Relaxed structures: P-4m2 CdZnTe2(100) [zincblende (110)] on P4/nmm BiOF(001)

3 cells of CdZnTe2(100) on 6 of BiOF(001), with [011] along [100]; the film is strained by +2.6% and −4.1% in the plane and +1.2% along its normal. The learned potential PET-MAD placed the film on the substrate, for up to three pairs of terminations. DFT then relaxed up to 6 Å on each side of the interface, with the rest of the substrate held and the rest of the film rigid, and the same atoms of each slab alone.

The strained slab of P-4m2 CdZnTe2(100) [zincblende (110)] alone (15 Cd, 30 Te and 15 Zn atoms), relaxed in r2SCAN+rVV10:
60
Lattice="7.4578 0 0 0 11.1867 0 0 0 33.6" pbc="T T F"
Te 2.614 0.649 6.517
Te 5.101 4.378 6.515
Te 0.129 8.106 6.518
Cd 5.039 1.731 7.241
Cd 0.068 5.46 7.242
Cd 2.554 9.189 7.242
Zn 1.658 1.351 8.848
Zn 4.143 5.081 8.845
Zn 6.629 8.811 8.844
Te 6.687 0.315 8.935
Te 1.714 4.043 8.938
Te 4.202 7.771 8.935
Te 2.78 0.519 11.131
Te 5.264 4.249 11.128
Te 0.292 7.977 11.129
Cd 5.42 1.436 11.18
Cd 0.447 5.165 11.181
Cd 2.933 8.894 11.18
Te 6.703 0.311 13.384
Zn 1.664 1.363 13.384
Te 1.731 4.04 13.384
Zn 4.15 5.092 13.384
Te 4.217 7.769 13.384
Zn 6.636 8.821 13.384
Te 2.786 0.487 15.626
Cd 5.42 1.399 15.626
Te 5.272 4.216 15.626
Cd 0.448 5.128 15.626
Te 0.3 7.944 15.626
Cd 2.934 8.857 15.626
Te 6.703 0.311 17.868
Zn 1.664 1.363 17.868
Te 1.731 4.04 17.868
Zn 4.15 5.092 17.868
Te 4.217 7.769 17.868
Zn 6.636 8.821 17.868
Te 2.786 0.487 20.109
Cd 5.42 1.399 20.11
Te 5.272 4.216 20.109
Cd 0.448 5.128 20.11
Te 0.3 7.944 20.109
Cd 2.934 8.857 20.11
Te 6.703 0.311 22.352
Zn 1.664 1.363 22.352
Te 1.731 4.04 22.352
Zn 4.15 5.092 22.352
Te 4.217 7.769 22.352
Zn 6.636 8.821 22.352
Te 2.84 0.453 24.526
Te 5.326 4.182 24.526
Te 0.354 7.911 24.526
Cd 5.496 1.344 24.707
Cd 0.524 5.073 24.707
Cd 3.01 8.802 24.707
Zn 1.338 1.632 26.286
Zn 3.824 5.361 26.286
Zn 6.31 9.09 26.286
Te 6.647 0.376 27.085
Te 1.675 4.105 27.085
Te 4.161 7.834 27.085

The interface (36 Bi, 15 Cd, 36 F, 36 O, 30 Te and 15 Zn atoms), relaxed in r2SCAN+rVV10:
168
Lattice="7.4578 0 0 0 11.1867 0 0 0 53.76" pbc="T T F"
F 2.001 0.173 7.176
F 5.73 0.173 7.176
F 2.001 3.902 7.176
F 5.73 3.902 7.176
F 2.001 7.631 7.176
F 5.73 7.631 7.176
Bi 3.627 1.746 8
Bi 7.356 1.746 8
Bi 3.627 5.475 8
Bi 7.356 5.475 8
Bi 3.627 9.204 8
Bi 7.356 9.204 8
O 1.844 1.847 9.308
O 5.573 1.847 9.308
O 3.713 3.707 9.307
O 7.442 3.707 9.307
O 1.844 5.576 9.308
O 5.573 5.576 9.308
O 3.713 7.436 9.307
O 7.442 7.436 9.307
O 1.844 9.305 9.308
O 5.573 9.305 9.308
O 3.713 11.164 9.307
O 7.442 11.164 9.307
Bi 1.819 3.669 10.596
Bi 5.548 3.669 10.596
Bi 1.819 7.398 10.596
Bi 5.548 7.398 10.596
Bi 1.819 11.127 10.596
Bi 5.548 11.127 10.596
F 0.049 1.937 11.469
F 3.778 1.937 11.469
F 0.049 5.666 11.469
F 3.778 5.666 11.469
F 0.049 9.395 11.469
F 3.778 9.395 11.469
F 1.864 0 13.349
F 5.593 0 13.349
F 1.864 3.729 13.349
F 5.593 3.729 13.349
F 1.864 7.458 13.349
F 5.593 7.458 13.349
Bi 0 1.864 14.199
Bi 3.729 1.864 14.199
Bi 0 5.593 14.199
Bi 3.729 5.593 14.199
Bi 0 9.322 14.199
Bi 3.729 9.322 14.199
O 0 0 15.496
O 3.729 0 15.496
O 1.864 1.864 15.496
O 5.593 1.864 15.496
O 0 3.729 15.496
O 3.729 3.729 15.496
O 1.864 5.593 15.496
O 5.593 5.593 15.496
O 0 7.458 15.496
O 3.729 7.458 15.496
O 1.864 9.322 15.496
O 5.593 9.322 15.496
Bi 1.864 0 16.794
Bi 5.593 0 16.794
Bi 1.864 3.729 16.794
Bi 5.593 3.729 16.794
Bi 1.864 7.458 16.794
Bi 5.593 7.458 16.794
F 0 1.864 17.644
F 3.729 1.864 17.644
F 0 5.593 17.644
F 3.729 5.593 17.644
F 0 9.322 17.644
F 3.729 9.322 17.644
F 1.817 0.076 19.492
F 5.657 0.168 19.524
F 5.415 7.339 19.514
F 2.003 7.369 19.525
F 1.737 3.782 19.583
F 5.677 3.757 19.576
Bi -0.001 1.866 20.389
Bi 3.762 1.863 20.412
Bi 0.01 5.498 20.447
Bi 3.728 5.646 20.414
Bi 3.729 9.254 20.365
Bi 0.038 9.395 20.351
O 3.748 0.012 21.603
O 7.429 7.495 21.579
O 1.869 9.323 21.613
O 5.62 9.328 21.573
O 0.042 0.005 21.672
O 1.864 1.844 21.684
O 5.602 1.891 21.731
O 3.739 7.45 21.693
O 3.738 3.737 21.758
O 7.444 3.707 21.803
O 1.867 5.579 21.77
O 5.584 5.575 21.792
Bi 1.935 0.011 22.969
Bi 5.564 3.714 23.004
Bi 1.76 7.489 22.951
Bi 5.684 7.54 22.977
Bi 5.575 11.1 22.96
Bi 1.936 3.636 23.059
F 3.945 9.523 23.626
F 3.501 1.864 23.74
F 7.307 9.216 23.716
F 7.446 6.169 23.808
F 0.39 1.446 24.223
F 3.554 4.99 24.431
Te 0.361 4.144 26.147
Te 2.894 7.864 26.198
Te 5.255 0.359 26.264
Zn 0.124 1.561 26.358
Zn 2.784 5.235 26.351
Zn 5.06 9.066 26.928
Te 1.456 0.516 28.447
Te 3.992 4.247 28.489
Cd 6.659 5.068 28.497
Cd 1.685 8.909 28.495
Cd 4.08 1.452 28.555
Te 6.545 7.893 28.661
Zn 0.374 1.334 30.737
Zn 2.865 5.089 30.748
Te 5.395 0.312 30.755
Te 0.45 4.016 30.765
Te 2.917 7.771 30.753
Zn 5.323 8.829 30.814
Te 1.505 0.495 33
Cd 4.138 1.407 33.001
Te 3.991 4.224 33
Cd 6.624 5.136 33.001
Te 6.477 7.953 33
Cd 1.652 8.865 33.001
Te 5.422 0.319 35.243
Zn 0.383 1.371 35.243
Te 0.45 4.048 35.243
Zn 2.869 5.1 35.243
Te 2.936 7.777 35.243
Zn 5.355 8.829 35.243
Te 1.505 0.495 37.484
Cd 4.138 1.407 37.485
Te 3.991 4.224 37.484
Cd 6.624 5.136 37.485
Te 6.477 7.953 37.484
Cd 1.652 8.865 37.485
Te 5.422 0.319 39.727
Zn 0.383 1.371 39.727
Te 0.45 4.048 39.727
Zn 2.869 5.1 39.727
Te 2.936 7.777 39.727
Zn 5.355 8.829 39.727
Te 1.505 0.495 41.968
Cd 4.138 1.407 41.969
Te 3.991 4.224 41.968
Cd 6.624 5.136 41.969
Te 6.477 7.953 41.968
Cd 1.652 8.865 41.969
Te 5.425 0.281 44.191
Te 0.453 4.01 44.191
Te 2.939 7.739 44.191
Zn 0.399 1.317 44.258
Zn 2.885 5.046 44.258
Zn 5.371 8.775 44.258
Cd 3.776 1.701 45.883
Cd 6.263 5.429 45.883
Cd 1.291 9.158 45.883
Te 1.349 0.62 46.594
Te 3.835 4.349 46.594
Te 6.321 8.078 46.594

The strained slab of P-4m2 CdZnTe2(100) [zincblende (110)] alone (15 Cd, 30 Te and 15 Zn atoms), relaxed in r2SCAN+rVV10:
60
Lattice="7.4578 0 0 0 11.1867 0 0 0 33.6" pbc="T T F"
Te 5.324 0.391 6.514
Te 0.354 4.12 6.514
Te 2.838 7.849 6.513
Zn 0.008 1.651 7.33
Zn 2.495 5.381 7.33
Zn 4.98 9.108 7.329
Cd 4.15 1.378 8.868
Cd 6.636 5.107 8.868
Cd 1.664 8.836 8.868
Te 1.503 0.479 9.1
Te 3.99 4.208 9.1
Te 6.476 7.937 9.101
Te 5.369 0.327 11.217
Te 0.398 4.057 11.216
Te 2.883 7.786 11.217
Zn 0.332 1.378 11.301
Zn 2.819 5.108 11.301
Zn 5.305 8.836 11.301
Te 1.489 0.493 13.493
Cd 4.122 1.406 13.494
Te 3.975 4.222 13.493
Cd 6.608 5.134 13.494
Te 6.461 7.951 13.493
Cd 1.636 8.863 13.494
Te 5.406 0.318 15.735
Zn 0.367 1.37 15.735
Te 0.434 4.046 15.735
Zn 2.853 5.099 15.735
Te 2.92 7.775 15.735
Zn 5.339 8.828 15.735
Te 1.489 0.493 17.977
Cd 4.122 1.406 17.978
Te 3.975 4.222 17.977
Cd 6.608 5.134 17.978
Te 6.461 7.951 17.977
Cd 1.636 8.863 17.978
Te 5.406 0.318 20.219
Zn 0.367 1.37 20.219
Te 0.434 4.046 20.219
Zn 2.853 5.099 20.219
Te 2.92 7.775 20.219
Zn 5.339 8.828 20.219
Te 1.489 0.493 22.461
Cd 4.122 1.406 22.462
Te 3.975 4.222 22.461
Cd 6.608 5.134 22.462
Te 6.461 7.951 22.461
Cd 1.636 8.863 22.462
Te 5.409 0.28 24.684
Te 0.437 4.009 24.684
Te 2.923 7.738 24.684
Zn 0.383 1.315 24.751
Zn 2.869 5.044 24.751
Zn 5.355 8.773 24.751
Cd 3.76 1.699 26.376
Cd 6.247 5.428 26.376
Cd 1.275 9.157 26.376
Te 1.333 0.618 27.087
Te 3.819 4.347 27.087
Te 6.305 8.076 27.087
